Relaxed surfaces of Sr2Al2S5 (C2/c)

Miller indices refer to the conventional cell with roughly a = 15.2 Å, b = 14.8 Å, c = 8.2 Å, beta = 107.0°. A slab's termination, or an adsorbate's site, needn't be the most stable one. Unless it was free, the lattice is the bulk crystal's, which may come from another functional.

A (100) slab (16 Al, 40 S and 16 Sr atoms), relaxed in r2SCAN:
72
Lattice="8.2392 0 0 0 14.5009 0 0 0 28.7833" pbc="T T F"
S 0.117 0.765 7.69
S 4.237 13.736 7.69
S 5.522 3.094 8.124
S 1.402 11.406 8.124
Sr 2.825 1.549 8.632
Sr 6.944 12.952 8.632
S 3.445 5.933 8.655
S 7.565 8.568 8.655
Al 7.154 1.901 9.094
Al 3.035 12.6 9.094
Sr 0.793 6.235 9.539
Sr 4.913 8.266 9.539
Al 4.757 4.488 9.639
Al 0.638 10.012 9.639
S 0.409 3.247 10.209
S 4.528 11.253 10.209
S 6.26 0.527 10.751
S 2.14 13.974 10.751
S 6.19 5.786 10.888
S 2.071 8.715 10.888
S 3.75 3.285 11.334
S 7.869 11.215 11.334
Al 7.653 4.388 11.886
Al 3.534 10.113 11.886
Al 5.251 1.861 12.239
Al 1.131 12.64 12.239
S 1.002 5.651 12.714
S 5.121 8.85 12.714
Sr 1.502 1.735 12.819
Sr 5.622 12.766 12.819
Sr 3.963 6.055 13.05
Sr 8.082 8.446 13.05
S 6.847 3.01 13.408
S 2.727 11.491 13.408
S 4.194 0.689 13.797
S 0.075 13.811 13.797
S 6.257 6.561 14.987
S 2.137 7.94 14.987
S 3.604 4.241 15.376
S 7.724 10.26 15.376
Sr 6.488 1.196 15.733
Sr 2.369 13.305 15.733
Sr 0.71 5.515 15.964
Sr 4.829 8.986 15.964
S 1.21 1.6 16.069
S 5.33 12.901 16.069
Al 5.2 5.39 16.544
Al 1.08 9.111 16.544
Al 2.798 2.862 16.898
Al 6.917 11.638 16.898
S 6.701 3.965 17.449
S 2.582 10.536 17.449
S 4.261 1.465 17.895
S 0.141 13.036 17.895
S 4.191 6.724 18.032
S 0.072 7.777 18.032
S 1.803 4.003 18.574
S 5.923 10.498 18.574
Al 5.694 2.762 19.145
Al 1.574 11.739 19.145
Sr 1.419 1.016 19.244
Sr 5.539 13.485 19.244
Al 3.297 5.349 19.689
Al 7.416 9.152 19.689
S 7.006 1.318 20.129
S 2.887 13.183 20.129
Sr 7.626 5.701 20.151
Sr 3.507 8.8 20.151
S 4.929 4.156 20.659
S 0.81 10.345 20.659
S 2.094 6.486 21.094
S 6.214 8.015 21.094

A (010) slab (16 Al, 40 S and 16 Sr atoms), relaxed in r2SCAN:
72
Lattice="8.2392 0 0 -3.8155 14.4853 0 0 0 29.1244" pbc="T T F"
S 2.06 0 7.569
S 0.052 3.128 7.979
S 0.252 11.357 7.979
S 0.152 7.243 8.764
Al 1.162 1.487 8.918
Al -0.858 12.998 8.918
Sr 2.06 4.947 9.023
Sr -1.756 9.539 9.023
S 5.09 5.18 9.294
S 3.453 9.306 9.294
Sr 5.868 2.404 9.515
Sr 2.675 12.081 9.515
Al -1.36 6.132 10.1
Al 1.664 8.353 10.1
S 2.783 2.484 10.25
S -2.479 12.001 10.25
S 7.944 0.644 10.504
S 0.6 13.841 10.504
S -0.4 4.638 11.498
S 2.524 6.735 11.462
S 6.019 7.751 11.462
S 0.704 9.848 11.498
Al 3.526 1.003 11.72
Al -3.221 13.482 11.72
Sr 4.768 5.05 12.622
Sr 3.775 9.435 12.622
S 5.141 2.032 12.79
Al 1.057 5.752 12.848
Al -0.753 8.733 12.848
S 3.402 12.453 12.79
S 2.06 0 13.158
Sr -0.164 2.233 13.473
Sr 0.468 12.253 13.473
S 2.122 4.172 13.962
S -1.818 10.313 13.962
S 0.152 7.243 14.254
S 4.272 7.243 14.871
S 6.242 4.172 15.163
S 2.302 10.313 15.163
Sr 3.955 2.233 15.651
Sr 4.588 12.253 15.651
S 6.179 0 15.966
S 1.022 2.032 16.335
Al 5.177 5.752 16.276
Al 3.366 8.733 16.276
S -0.717 12.453 16.335
Sr 0.649 5.05 16.502
Sr -0.344 9.435 16.502
Al 7.645 1.003 17.404
Al 0.898 13.482 17.404
S 3.72 4.638 17.627
S 4.824 9.848 17.627
S -1.595 6.735 17.663
S 1.9 7.751 17.663
S 3.824 0.644 18.621
S -3.52 13.841 18.621
S 6.902 2.484 18.874
S 1.641 12.001 18.874
Al 2.76 6.132 19.024
Al 5.783 8.353 19.024
Sr 1.748 2.404 19.609
Sr -1.444 12.081 19.609
S 0.97 5.18 19.83
S -0.666 9.306 19.83
Sr 6.179 4.947 20.101
Sr 2.364 9.539 20.101
Al 5.282 1.487 20.207
Al 3.261 12.998 20.207
S 4.272 7.243 20.361
S 4.171 3.128 21.146
S 4.372 11.357 21.146
S 6.179 0 21.556
